Relaxed point defects in CaZrN2 (R-3m)

Each is one defect in a periodic cell, named by the atoms that it adds and removes. Nearby atoms may have rearranged, and its site needn't be the most stable one. Unless it was free, the lattice is the bulk crystal's, which may come from another functional.

One N vacancy (Ca16N31Zr16, charge +1), loosely relaxed in r2SCAN:
63
Lattice="6.6207 -3.8225 -5.596 0 7.6449 -5.596 6.6207 3.8225 5.596" pbc="T T T"
Ca 6.621 3.829 -11.177
N 6.622 1.946 -9.556
N 4.969 4.763 -9.579
N 8.266 4.769 -9.577
Zr 3.323 5.715 -8.396
Ca 6.62 1.873 -5.576
Ca 4.941 4.793 -5.578
Ca 8.304 4.791 -5.582
N 3.312 0.005 -3.999
N 6.62 -0.023 -4.031
N 9.936 0.004 -4
N 1.653 2.865 -4.005
N 4.963 2.863 -4.011
N 8.277 2.855 -4.012
N 11.588 2.868 -4.005
N 6.623 5.744 -4.006
N 3.312 5.759 -4.011
N 9.932 5.756 -4.008
N 4.961 8.599 -4.003
N 8.277 8.601 -4.003
Zr 6.631 -1.798 -2.859
Zr 1.738 6.623 -2.874
Zr 11.506 6.629 -2.877
Zr 4.941 0.965 -2.795
Zr 8.301 0.977 -2.794
Zr 3.318 3.792 -2.785
Zr 6.621 3.816 -2.794
Zr 9.932 3.797 -2.785
Zr 4.986 6.695 -2.804
Zr 8.256 6.69 -2.802
Zr 3.31 9.543 -2.802
N 8.252 -0.955 -1.61
N 4.984 -0.95 -1.61
N 3.325 1.92 -1.604
N 6.624 1.92 -1.608
N 9.918 1.919 -1.604
N 1.666 4.786 -1.615
N 4.969 4.773 -1.609
N 8.273 4.777 -1.609
N 11.574 4.781 -1.615
N 3.313 7.652 -1.589
N 6.623 7.652 -1.592
N 9.934 7.655 -1.586
Ca 3.314 0.011 -0.015
Ca 6.621 0.009 -0.01
Ca 9.925 0.01 -0.015
Ca 1.669 2.863 -0.013
Ca 4.975 2.87 0.005
Ca 8.273 2.871 0.006
Ca 11.577 2.86 -0.013
Ca 3.313 5.739 -0.012
Ca 6.621 5.727 -0.001
Ca 9.933 5.74 -0.011
Ca 4.975 8.585 -0.027
Ca 8.268 8.585 -0.025
N 6.623 3.825 1.598
Zr 6.628 1.915 2.801
Zr 4.973 4.761 2.786
Zr 8.268 4.763 2.785
Zr 6.623 7.63 2.796
N 4.965 2.872 3.999
N 8.272 2.87 3.999
N 6.623 5.744 4.001

One N vacancy (Ca32N63Zr32, charge +3), relaxed in r2SCAN:
127
Lattice="-13.2414 0 0 -6.6207 -11.4674 0 -6.6207 -3.8225 11.1921" pbc="T T T"
Ca -19.864 -11.465 0.022
N -18.241 -10.528 1.648
N -14.903 -10.512 1.613
N -11.583 -10.512 1.613
N -6.623 -7.657 1.572
N -16.558 -7.646 1.613
N -13.243 -7.643 1.608
N -9.929 -7.646 1.613
N -14.897 -4.771 1.614
N -11.589 -4.77 1.613
N -8.292 -4.784 1.609
N -4.953 -4.784 1.609
N -9.946 -1.903 1.571
N -6.622 -1.894 1.609
N -3.299 -1.903 1.571
N -8.244 -10.529 1.651
N -13.244 -1.87 1.651
Zr -6.622 -9.359 2.673
Zr -11.418 -1.049 2.675
Zr -1.826 -1.05 2.675
Zr -14.846 -12.407 2.818
Zr -11.639 -12.408 2.818
Zr -16.561 -9.558 2.8
Zr -9.924 -9.558 2.801
Zr -13.243 -9.534 2.798
Zr -14.881 -6.697 2.798
Zr -11.606 -6.697 2.798
Zr -18.171 -6.648 2.818
Zr -8.315 -6.649 2.818
Zr -16.568 -3.871 2.818
Zr -9.918 -3.871 2.819
Zr -13.243 -3.81 2.801
Zr -6.622 -3.82 2.824
N -16.591 -11.488 3.995
N -13.243 -11.479 3.998
N -9.895 -11.488 3.996
N -18.248 -8.62 3.995
N -14.902 -8.6 4.002
N -11.583 -8.6 4.002
N -8.237 -8.619 3.994
N -16.566 -5.724 3.998
N -13.243 -5.725 4.002
N -9.92 -5.724 3.998
N -6.622 -5.725 3.99
N -8.273 -2.866 3.99
N -4.971 -2.866 3.99
N -14.899 -2.818 3.996
N -11.585 -2.818 3.994
Ca -16.554 -13.375 5.598
Ca -13.243 -13.383 5.62
Ca -9.932 -13.375 5.599
Ca -14.888 -10.506 5.613
Ca -11.597 -10.507 5.613
Ca -16.546 -7.634 5.613
Ca -13.243 -7.642 5.605
Ca -9.94 -7.635 5.613
Ca -6.622 -7.643 5.598
Ca -14.902 -4.786 5.614
Ca -11.585 -4.786 5.614
Ca -8.271 -4.772 5.62
Ca -4.973 -4.772 5.62
Ca -18.118 -10.457 5.684
Ca -8.367 -10.458 5.683
Ca -13.243 -2.014 5.683
N -21.508 -12.414 7.162
N -18.221 -12.413 7.16
N -14.897 -12.421 7.198
N -11.59 -12.421 7.199
N -19.864 -9.567 7.16
N -16.554 -9.554 7.185
N -13.243 -9.554 7.2
N -9.932 -9.554 7.185
N -18.208 -6.686 7.198
N -14.898 -6.688 7.199
N -11.589 -6.688 7.199
N -8.279 -6.686 7.198
N -16.555 -3.822 7.198
N -13.243 -3.82 7.185
N -9.932 -3.822 7.198
N -6.623 -3.82 7.199
Zr -19.863 -11.465 8.386
Zr -16.546 -11.467 8.406
Zr -13.243 -11.472 8.393
Zr -9.939 -11.467 8.406
Zr -18.207 -8.591 8.406
Zr -14.895 -8.597 8.397
Zr -11.59 -8.597 8.397
Zr -8.279 -8.591 8.406
Zr -16.56 -5.727 8.394
Zr -13.243 -5.734 8.398
Zr -9.926 -5.728 8.393
Zr -6.622 -5.724 8.396
Zr -14.903 -2.87 8.406
Zr -11.583 -2.87 8.406
Zr -8.272 -2.868 8.396
Zr -4.973 -2.868 8.396
N -23.166 -13.371 9.593
N -19.863 -13.374 9.592
N -16.561 -13.371 9.593
N -13.243 -13.374 9.605
N -21.517 -10.509 9.592
N -18.21 -10.509 9.592
N -14.906 -10.511 9.599
N -11.58 -10.511 9.599
N -19.863 -7.651 9.592
N -16.559 -7.647 9.598
N -13.243 -7.642 9.601
N -9.926 -7.647 9.598
N -18.207 -4.776 9.605
N -14.897 -4.767 9.599
N -11.589 -4.767 9.598
N -8.278 -4.776 9.604
Ca -23.158 -15.271 11.159
Ca -19.864 -15.28 11.189
Ca -16.569 -15.271 11.159
Ca -24.807 -12.415 11.159
Ca -21.514 -12.417 11.188
Ca -18.214 -12.418 11.188
Ca -14.92 -12.415 11.159
Ca -23.167 -9.557 11.189
Ca -19.864 -9.56 11.188
Ca -16.56 -9.557 11.189
Ca -13.243 -9.548 11.178
Ca -21.512 -6.709 11.159
Ca -18.215 -6.708 11.16
Ca -14.894 -6.689 11.179
Ca -11.593 -6.69 11.179
